Relaxed structures: P-3m1 CaCd2Sb2(0001) on P63/mmc GaS(0001)

4 cells of CaCd2Sb2(0001) on 7 of GaS(0001), with [2-1-10] along [5-4-10]; the film is strained by +1.5% and +1.5% in the plane and −0.9% along its normal. The learned potential PET-MAD placed the film on the substrate, for up to three pairs of terminations. DFT then relaxed up to 6 Å on each side of the interface, with the rest of the substrate held and the rest of the film rigid, and the same atoms of each slab alone.

The interface (12 Ca, 24 Cd, 42 Ga, 42 S and 24 Sb atoms), relaxed in r2SCAN+rVV10:
144
Lattice="-1.7892 9.2969 0 -7.1568 -6.198 0 0 0 57.6" pbc="T T F"
S -7.157 -4.129 7.272
S -5.368 -1.03 7.272
S -1.789 -1.03 7.272
S -7.157 2.069 7.272
S -3.578 2.069 7.272
S -5.367 5.168 7.272
S -1.789 5.168 7.272
Ga -7.157 -2.063 8.352
Ga -3.579 -2.063 8.352
Ga -5.368 1.036 8.352
Ga -1.789 1.036 8.352
Ga -7.157 4.135 8.352
Ga -3.579 4.135 8.352
Ga -1.789 7.234 8.352
Ga -7.155 -2.067 10.798
Ga -3.576 -2.066 10.798
Ga -5.366 1.032 10.798
Ga -1.787 1.032 10.798
Ga -7.155 4.131 10.798
Ga -3.576 4.131 10.798
Ga -1.787 7.23 10.798
S -7.157 -4.132 11.874
S -5.368 -1.033 11.874
S -1.789 -1.033 11.874
S -7.157 2.066 11.874
S -3.578 2.066 11.874
S -5.368 5.165 11.874
S -1.789 5.165 11.874
S -7.157 -2.066 15.025
S -3.578 -2.066 15.025
S -5.368 1.033 15.025
S -1.789 1.033 15.025
S -7.157 4.132 15.025
S -3.578 4.132 15.025
S -1.789 7.231 15.025
Ga -7.157 -4.132 16.099
Ga -5.368 -1.033 16.099
Ga -1.789 -1.033 16.099
Ga -7.157 2.066 16.099
Ga -3.578 2.066 16.099
Ga -5.368 5.165 16.099
Ga -1.789 5.165 16.099
Ga -7.157 -4.132 18.536
Ga -5.368 -1.033 18.536
Ga -1.789 -1.033 18.536
Ga -7.157 2.066 18.536
Ga -3.578 2.066 18.536
Ga -5.368 5.165 18.536
Ga -1.789 5.165 18.536
S -7.157 -2.066 19.609
S -3.578 -2.066 19.609
S -5.368 1.033 19.609
S -1.789 1.033 19.609
S -7.157 4.132 19.609
S -3.578 4.132 19.609
S -1.789 7.231 19.609
S -7.157 -4.132 22.761
S -5.368 -1.033 22.761
S -1.789 -1.033 22.761
S -7.157 2.066 22.761
S -3.578 2.066 22.761
S -5.368 5.165 22.761
S -1.789 5.165 22.761
Ga -7.153 -2.069 23.83
Ga -3.58 -2.067 23.832
Ga -5.365 1.036 23.83
Ga -1.79 1.032 23.844
Ga -7.156 4.135 23.829
Ga -3.58 4.133 23.832
Ga -1.793 7.231 23.823
Ga -1.796 7.225 26.244
Ga -7.14 -2.068 26.261
Ga -3.588 -2.074 26.267
Ga -5.377 1.043 26.261
Ga -1.784 1.027 26.296
Ga -7.152 4.136 26.261
Ga -3.58 4.146 26.267
S -1.796 -1.054 27.349
S -5.365 -1.011 27.335
S -7.177 2.066 27.314
S -1.769 5.163 27.317
S -7.147 -4.136 27.359
S -3.583 2.08 27.362
S -5.367 5.161 27.355
Cd -3.615 2.665 30.389
Cd -6.301 -5.049 30.512
Cd -2.695 -1.946 30.51
Cd -7.203 -0.408 30.601
Sb -5.386 -2.479 31.071
Sb -1.823 0.635 31.11
Sb -6.284 2.182 31.089
Sb -2.749 5.238 31.084
Ca -4.492 0.123 32.988
Ca -0.935 3.202 32.99
Ca -5.398 4.755 33.002
Ca -1.829 7.863 32.984
Sb -6.293 -5.05 34.75
Sb -2.713 -1.948 34.75
Sb -7.187 -0.399 34.739
Sb -3.608 2.699 34.757
Cd -5.4 -2.472 35.729
Cd -1.822 0.627 35.729
Cd -6.295 2.176 35.729
Cd -2.716 5.275 35.729
Cd -6.292 -5.052 37.7
Cd -2.714 -1.953 37.7
Cd -7.187 -0.404 37.7
Cd -3.609 2.695 37.7
Sb -5.398 -2.47 38.696
Sb -1.82 0.629 38.696
Sb -6.293 2.179 38.696
Sb -2.715 5.278 38.696
Ca -4.505 0.111 40.47
Ca -0.926 3.21 40.47
Ca -5.399 4.76 40.47
Ca -1.821 7.859 40.47
Sb -6.295 -5.053 42.244
Sb -2.716 -1.954 42.244
Sb -7.189 -0.405 42.244
Sb -3.611 2.694 42.244
Cd -5.4 -2.472 43.24
Cd -1.822 0.627 43.24
Cd -6.295 2.176 43.24
Cd -2.716 5.275 43.24
Cd -6.292 -5.052 45.211
Cd -2.714 -1.953 45.211
Cd -7.187 -0.404 45.211
Cd -3.609 2.695 45.211
Sb -5.398 -2.47 46.206
Sb -1.82 0.629 46.206
Sb -6.293 2.179 46.206
Sb -2.715 5.278 46.206
Ca -4.503 0.111 47.951
Ca -0.925 3.21 47.951
Ca -5.398 4.759 47.951
Ca -1.82 7.858 47.951
Sb -6.296 -5.051 49.903
Sb -2.717 -1.952 49.903
Sb -7.19 -0.403 49.903
Sb -3.612 2.696 49.903
Cd -5.401 -2.47 50.4
Cd -1.823 0.629 50.4
Cd -6.296 2.178 50.4
Cd -2.717 5.277 50.4

The strained slab of P-3m1 CaCd2Sb2(0001) alone (12 Ca, 24 Cd and 24 Sb atoms), relaxed in r2SCAN+rVV10:
60
Lattice="-1.7892 9.2969 0 -7.1568 -6.198 0 0 0 33.6" pbc="T T F"
Cd -6.295 -5.05 6.877
Cd -2.717 -1.951 6.877
Cd -7.191 -0.402 6.877
Cd -3.612 2.697 6.877
Sb -5.402 -2.472 7.37
Sb -1.824 0.627 7.37
Sb -6.297 2.176 7.37
Sb -2.719 5.275 7.37
Ca -4.504 0.114 9.3
Ca -0.926 3.213 9.3
Ca -5.398 4.763 9.3
Ca -1.82 7.862 9.3
Sb -6.29 -5.045 11.071
Sb -2.711 -1.946 11.071
Sb -7.184 -0.396 11.071
Sb -3.606 2.703 11.071
Cd -5.397 -2.469 12.05
Cd -1.818 0.63 12.05
Cd -6.291 2.179 12.05
Cd -2.713 5.278 12.05
Cd -6.289 -5.049 14.021
Cd -2.711 -1.95 14.021
Cd -7.183 -0.401 14.021
Cd -3.605 2.698 14.021
Sb -5.395 -2.467 15.017
Sb -1.816 0.632 15.017
Sb -6.289 2.182 15.017
Sb -2.711 5.281 15.017
Ca -4.501 0.114 16.791
Ca -0.922 3.213 16.791
Ca -5.396 4.763 16.791
Ca -1.817 7.862 16.791
Sb -6.291 -5.05 18.566
Sb -2.713 -1.951 18.566
Sb -7.186 -0.402 18.566
Sb -3.607 2.697 18.566
Cd -5.397 -2.469 19.561
Cd -1.818 0.63 19.561
Cd -6.291 2.179 19.561
Cd -2.713 5.278 19.561
Cd -6.289 -5.049 21.532
Cd -2.711 -1.95 21.532
Cd -7.183 -0.401 21.532
Cd -3.605 2.698 21.532
Sb -5.395 -2.467 22.528
Sb -1.816 0.632 22.528
Sb -6.289 2.182 22.528
Sb -2.711 5.281 22.528
Ca -4.5 0.114 24.272
Ca -0.921 3.213 24.272
Ca -5.394 4.762 24.272
Ca -1.816 7.861 24.272
Sb -6.292 -5.048 26.224
Sb -2.714 -1.949 26.224
Sb -7.187 -0.4 26.224
Sb -3.608 2.699 26.224
Cd -5.397 -2.467 26.721
Cd -1.819 0.632 26.721
Cd -6.292 2.181 26.721
Cd -2.713 5.28 26.721
